Relaxed surfaces of MgBe4S5 (P21)

Miller indices refer to the conventional cell with roughly a = 6.1 Å, b = 5.8 Å, c = 9.4 Å, beta = 109.1°. A slab's termination, or an adsorbate's site, needn't be the most stable one. Unless it was free, the lattice is the bulk crystal's, which may come from another functional.

A (001) slab (16 Be, 4 Mg and 20 S atoms), relaxed in r2SCAN+rVV10:
40
Lattice="5.7894 0 0 0 6.1303 0 0 0 30.7513" pbc="T T F"
S 3.695 4.013 7.032
S 0.784 2.07 7.339
Be 2.74 2.399 7.713
Be 5.562 3.779 7.739
Be 0.017 1.122 9.036
Mg 2.941 5.114 9.03
S 3.682 1.27 9.145
S 0.494 5.143 9.154
S 0.78 2.111 10.739
Be 2.88 2.077 10.942
Be 5.776 4.044 10.954
S 3.667 4.021 11.108
Mg 0.023 1 12.728
S 3.386 0.975 12.684
S 0.778 4.847 12.741
Be 2.885 5.019 12.779
Be 2.892 2.043 14.462
S 3.654 4.039 14.516
Be 0.012 4.058 14.551
S 0.793 2.118 14.711
S 3.688 0.926 16.041
S 0.759 5.136 16.235
Be 2.906 5.117 16.2
Be 5.787 1.002 16.289
Mg 2.918 2.045 18.024
Be 5.779 4.156 17.972
S 3.673 4.328 18.011
S 0.492 2.07 18.067
S 0.772 5.154 19.643
Be 5.775 0.968 19.809
Be 2.881 5.131 19.797
S 3.675 0.934 20.012
S 0.788 1.775 21.606
S 3.388 4.032 21.598
Be 2.912 1.923 21.715
Mg 0.046 4.061 21.722
Be 5.634 0.646 23.038
Be 2.667 5.396 23.013
S 3.679 0.975 23.412
S 0.801 5.162 23.72

A (100) slab (16 Be, 4 Mg and 20 S atoms), relaxed in r2SCAN+rVV10 with the first 16 atoms held:
40
Lattice="5.7894 0 0 0 9.4064 0 0 0 25.2121" pbc="T T F"
S 3.637 5.325 10.663
Be 5.784 5.312 10.692
S 0.762 7.276 10.849
Be 2.867 7.278 11.025
Be 5.762 2.128 11.899
S 3.656 2.13 12.075
Be 2.89 4.095 12.232
S 0.743 4.082 12.261
Mg 0.012 8.06 12.999
S 3.37 8.079 12.951
Be 2.865 0.698 13.415
S 0.767 0.906 13.403
S 3.669 4.88 14.015
Be 5.77 4.675 14.168
Be 2.875 6.743 14.546
S 0.774 6.537 14.7
S 3.253 6.013 7.102
Mg 5.588 6.258 7.453
S 0.773 8.414 7.534
Be 2.598 7.701 7.952
S 3.679 2.805 8.1
Be 2.933 4.657 8.688
Be 5.505 2.808 8.826
S 0.769 4.538 8.865
Be 5.786 8.694 9.434
S 3.661 8.522 9.509
Mg 2.92 1.405 9.856
S 0.484 1.32 10.006
S 3.668 1.121 15.321
Be 0.004 1.253 15.36
S 0.474 3.329 15.765
Mg 2.926 3.378 15.823
Be 2.671 9.123 16.371
S 3.659 7.346 16.468
Be 0.08 7.377 16.536
S 0.753 9.341 16.789
Be 5.553 4.484 17.35
Be 2.701 5.897 17.608
S 3.666 4.188 17.958
S 0.754 6.098 18.047

A (101) slab (24 Be, 6 Mg and 30 S atoms), relaxed in r2SCAN+rVV10 with the first 23 atoms held:
60
Lattice="5.7894 0 0 0 12.802 0 0 0 26.9673" pbc="T T F"
Be 5.762 2.096 11.141
S 3.656 2.177 11.297
Be 2.875 7.409 11.415
S 0.774 7.295 11.645
S 3.669 5.507 11.784
Be 5.77 5.393 12.013
S 0.762 10.625 12.131
Be 2.867 10.706 12.287
S 3.637 8.8 12.848
Be 5.784 8.802 12.88
S 0.767 1.686 13.035
Be 2.865 1.506 13.14
S 3.37 12.292 13.643
Mg 0.012 12.296 13.694
S 0.476 4.923 14.041
Mg 2.906 4.919 13.99
Be 5.76 2.907 14.543
S 3.661 2.727 14.648
S 0.743 8.415 14.836
Be 2.89 8.413 14.804
Be 5.762 6.509 15.396
S 3.656 6.59 15.552
Be 2.875 11.822 15.67
S 0.768 2.935 7.272
S 3.683 1.084 7.462
Be 2.73 2.831 7.648
S 0.744 6.231 7.788
Be 5.558 1.41 8.079
Be 2.583 6.185 8.449
Be 0.081 4.435 8.549
S 3.649 4.425 8.596
S 0.76 10.118 8.656
Mg 0.078 7.912 9.339
Be 2.58 9.745 9.3
S 3.391 7.859 9.384
Mg 2.919 0.498 9.65
S 0.478 0.516 9.808
Be 0.007 11.227 10.223
S 3.665 11.102 10.363
S 0.741 3.999 10.579
Be 2.881 3.994 10.584
S 0.772 11.719 15.867
S 3.645 9.91 16.094
Be 5.755 9.835 16.215
S 0.756 2.255 16.396
Be 2.87 2.401 16.568
Be 0.011 0.418 17.138
S 3.636 0.449 17.085
S 0.784 6.12 17.345
Be 2.945 5.904 17.484
Mg 5.65 3.953 17.816
S 3.298 3.875 17.978
S 0.484 9.39 18.282
Be 5.474 7.503 18.371
Mg 2.96 9.291 18.407
Be 2.703 12.457 18.743
S 3.674 7.096 19.037
S 0.742 0.051 19.062
Be 5.502 11.119 19.181
S 3.633 11.097 19.868
